Relaxed structures: Im-3m W(111) on P-3m1 La2O3(0001)

3 cells of W(111) on 4 of La2O3(0001), with [11-2] along [11-20]; the film is strained by +1.4% and +1.4% in the plane and −0.9% along its normal. The learned potential PET-MAD placed the film on the substrate, for up to three pairs of terminations. DFT then relaxed up to 6 Å on each side of the interface, with the rest of the substrate held and the rest of the film rigid, and the same atoms of each slab alone.

The strained slab of Im-3m W(111) alone (W39), relaxed in r2SCAN+rVV10:
39
Lattice="7.8482 0 0 -3.9241 6.7967 0 0 0 24" pbc="T T F"
W 4.584 1.152 6.823
W 0.659 3.417 6.817
W -3.264 5.683 6.823
W -0.648 1.151 7.538
W 3.277 3.418 7.538
W -0.648 5.684 7.538
W 1.967 1.154 8.239
W -1.955 3.418 8.239
W 1.967 5.682 8.239
W 4.582 1.149 9.28
W 0.658 3.415 9.276
W -3.266 5.68 9.28
W -0.65 1.149 10.151
W 3.275 3.415 10.151
W -0.65 5.681 10.151
W 1.966 1.151 11.051
W -1.956 3.415 11.051
W 1.966 5.679 11.051
W 4.581 1.148 11.985
W 0.657 3.413 11.985
W -3.267 5.679 11.985
W -0.65 1.147 12.899
W 3.274 3.413 12.899
W -0.65 5.678 12.899
W 1.966 1.147 13.792
W -1.958 3.413 13.792
W 1.966 5.678 13.792
W 4.583 1.145 14.724
W 0.658 3.411 14.724
W -3.266 5.677 14.724
W -0.647 1.146 15.622
W 3.277 3.411 15.622
W -0.647 5.677 15.622
W 1.967 1.144 16.442
W -1.957 3.41 16.442
W 1.967 5.675 16.442
W 4.58 1.146 17.226
W 0.655 3.411 17.226
W -3.269 5.677 17.226
